Relaxed structures: Zr8Ni3Au

In Zr8Ni3Au, one Ni atom in 9 (site 1 of 3) was replaced by Cu or Pt. All runs used one cell of 36 atoms, in which the atoms and the lattice relaxed.

Zr8Ni3Au (C222), relaxed in r2SCAN:
{"group": "C222", "cell": {"a": 5.255, "b": 9.376, "c": 9.275}, "sites": [["Au", "2d", 0, 0, 0.5], ["Ni", "2a", 0, 0, 0], ["Ni", "2b", 0, 0.5, 0], ["Ni", "2c", 0, 0.5, 0.5], ["Zr", "4k", 0.25, 0.25, 0.596], ["Zr", "4k", 0.25, 0.25, 0.9163], ["Zr", "8l", 0.244, 0.411, 0.2395]]}

Zr8Ni3Au (C222), relaxed in PBEsol:
{"group": "C222", "cell": {"a": 5.163, "b": 9.302, "c": 9.208}, "sites": [["Au", "2d", 0, 0, 0.5], ["Ni", "2a", 0, 0, 0], ["Ni", "2b", 0, 0.5, 0], ["Ni", "2c", 0, 0.5, 0.5], ["Zr", "4k", 0.25, 0.25, 0.5966], ["Zr", "4k", 0.25, 0.25, 0.9156], ["Zr", "8l", 0.244, 0.4103, 0.2401]]}

Cu substituting for Ni (site 1 of 3) in Zr8Ni3Au (C222), 1 in 9, relaxed in r2SCAN:
{"group": "C222", "cell": {"a": 9.418, "b": 15.753, "c": 9.265}, "sites": [["Au", "2d", 0, 0, 0.5], ["Au", "4h", 0, 0.3332, 0.5], ["Cu", "2a", 0, 0, 0], ["Ni", "2b", 0, 0.5, 0], ["Ni", "2c", 0, 0.5, 0.5], ["Ni", "4g", 0, 0.1671, 0], ["Ni", "4g", 0, 0.3334, 0], ["Ni", "4h", 0, 0.1666, 0.5], ["Zr", "4k", 0.25, 0.25, 0.5934], ["Zr", "4k", 0.25, 0.25, 0.9155], ["Zr", "8l", 0.0892, 0.4185, 0.7596], ["Zr", "8l", 0.0899, 0.2475, 0.2394], ["Zr", "8l", 0.091, 0.0865, 0.7569], ["Zr", "8l", 0.2472, 0.4163, 0.0839], ["Zr", "8l", 0.2493, 0.4169, 0.404]]}

Cu substituting for Ni (site 1 of 3) in Zr8Ni3Au (C222), 1 in 9, relaxed in PBEsol:
{"group": "C222", "cell": {"a": 9.334, "b": 15.475, "c": 9.206}, "sites": [["Au", "2d", 0, 0, 0.5], ["Au", "4h", 0, 0.3333, 0.5], ["Cu", "2a", 0, 0, 0], ["Ni", "2b", 0, 0.5, 0], ["Ni", "2c", 0, 0.5, 0.5], ["Ni", "4g", 0, 0.1673, 0], ["Ni", "4g", 0, 0.3334, 0], ["Ni", "4h", 0, 0.1667, 0.5], ["Zr", "4k", 0.25, 0.25, 0.5943], ["Zr", "4k", 0.25, 0.25, 0.9147], ["Zr", "8l", 0.0898, 0.4185, 0.7592], ["Zr", "8l", 0.0904, 0.2476, 0.2401], ["Zr", "8l", 0.0914, 0.0863, 0.7568], ["Zr", "8l", 0.2476, 0.4163, 0.0847], ["Zr", "8l", 0.2495, 0.417, 0.4034]]}

Pt substituting for Ni (site 1 of 3) in Zr8Ni3Au (C222), 1 in 9, relaxed in r2SCAN:
{"group": "C222", "cell": {"a": 9.429, "b": 15.822, "c": 9.267}, "sites": [["Au", "2d", 0, 0, 0.5], ["Au", "4h", 0, 0.333, 0.5], ["Ni", "2b", 0, 0.5, 0], ["Ni", "2c", 0, 0.5, 0.5], ["Ni", "4g", 0, 0.1688, 0], ["Ni", "4g", 0, 0.333, 0], ["Ni", "4h", 0, 0.1667, 0.5], ["Pt", "2a", 0, 0, 0], ["Zr", "4k", 0.25, 0.25, 0.5936], ["Zr", "4k", 0.25, 0.25, 0.9151], ["Zr", "8l", 0.0883, 0.4185, 0.7595], ["Zr", "8l", 0.0894, 0.2477, 0.2396], ["Zr", "8l", 0.0927, 0.0873, 0.7551], ["Zr", "8l", 0.2456, 0.4151, 0.0845], ["Zr", "8l", 0.2489, 0.4166, 0.4052]]}

Pt substituting for Ni (site 1 of 3) in Zr8Ni3Au (C222), 1 in 9, relaxed in PBEsol:
{"group": "C222", "cell": {"a": 9.336, "b": 15.545, "c": 9.221}, "sites": [["Au", "2d", 0, 0, 0.5], ["Au", "4h", 0, 0.3331, 0.5], ["Ni", "2b", 0, 0.5, 0], ["Ni", "2c", 0, 0.5, 0.5], ["Ni", "4g", 0, 0.1691, 0], ["Ni", "4g", 0, 0.3332, 0], ["Ni", "4h", 0, 0.1668, 0.5], ["Pt", "2a", 0, 0, 0], ["Zr", "4k", 0.25, 0.25, 0.5947], ["Zr", "4k", 0.25, 0.25, 0.9147], ["Zr", "8l", 0.0888, 0.4186, 0.759], ["Zr", "8l", 0.0897, 0.2478, 0.2402], ["Zr", "8l", 0.0929, 0.0874, 0.7545], ["Zr", "8l", 0.2457, 0.4151, 0.0856], ["Zr", "8l", 0.2491, 0.4166, 0.4046]]}
